Relaxed structures: Mn4SnSb3

In Mn4SnSb3, one Sn atom in 4 was replaced by In or Pb. All runs used one cell of 32 atoms, in which the atoms and the lattice relaxed.

In substituting for Sn in Mn4SnSb3 (P-6m2), 1 in 4, spin-polarized, relaxed in PBEsol:
{"group": "P-6m2", "cell": {"a": 8.001, "c": 10.817}, "sites": [["In", "1a", 0, 0, 0], ["Mn", "2h", "1/3", "2/3", 0.1262], ["Mn", "2h", "1/3", "2/3", 0.3741], ["Mn", "6n", 0.3326, 0.1663, 0.3753], ["Mn", "6n", 0.337, 0.1685, 0.1268], ["Sb", "1b", 0, 0, 0.5], ["Sb", "2i", "2/3", "1/3", 0.2496], ["Sb", "3k", 0.0006, 0.5003, 0.5], ["Sb", "6n", 0.1659, 0.3318, 0.2458], ["Sn", "3j", 0.0007, 0.5003, 0]]}

In substituting for Sn in Mn4SnSb3 (P-6m2), 1 in 4, spin-polarized, relaxed in r2SCAN (doubtful):
{"group": "P-6m2", "cell": {"a": 8.25, "c": 11.605}, "sites": [["In", "1a", 0, 0, 0], ["Mn", "2h", "1/3", "2/3", 0.124], ["Mn", "2h", "1/3", "2/3", 0.3734], ["Mn", "6n", 0.3326, 0.1663, 0.3749], ["Mn", "6n", 0.3379, 0.1689, 0.1243], ["Sb", "1b", 0, 0, 0.5], ["Sb", "2i", "2/3", "1/3", 0.2488], ["Sb", "3k", 0.0008, 0.5004, 0.5], ["Sb", "6n", 0.1656, 0.3312, 0.2444], ["Sn", "3j", 0.001, 0.5005, 0]]}

Pb substituting for Sn in Mn4SnSb3 (P-6m2), 1 in 4, spin-polarized, relaxed in PBEsol:
{"group": "P-6m2", "cell": {"a": 8.011, "c": 10.859}, "sites": [["Mn", "2h", "1/3", "2/3", 0.1261], ["Mn", "2h", "1/3", "2/3", 0.3745], ["Mn", "6n", 0.3321, 0.166, 0.3752], ["Mn", "6n", 0.3392, 0.1696, 0.1279], ["Pb", "1a", 0, 0, 0], ["Sb", "1b", 0, 0, 0.5], ["Sb", "2i", "2/3", "1/3", 0.2513], ["Sb", "3k", 0.0006, 0.5003, 0.5], ["Sb", "6n", 0.1669, 0.3337, 0.2474], ["Sn", "3j", 0.0006, 0.5003, 0]]}

Pb substituting for Sn in Mn4SnSb3 (P-6m2), 1 in 4, spin-polarized, relaxed in r2SCAN (doubtful):
{"group": "P-6m2", "cell": {"a": 8.266, "c": 11.638}, "sites": [["Mn", "2h", "1/3", "2/3", 0.124], ["Mn", "2h", "1/3", "2/3", 0.3743], ["Mn", "6n", 0.3319, 0.1659, 0.3755], ["Mn", "6n", 0.3397, 0.1698, 0.1257], ["Pb", "1a", 0, 0, 0], ["Sb", "1b", 0, 0, 0.5], ["Sb", "2i", "2/3", "1/3", 0.2513], ["Sb", "3k", 0.0006, 0.5003, 0.5], ["Sb", "6n", 0.1666, 0.3333, 0.2464], ["Sn", "3j", 0.0006, 0.5003, 0]]}
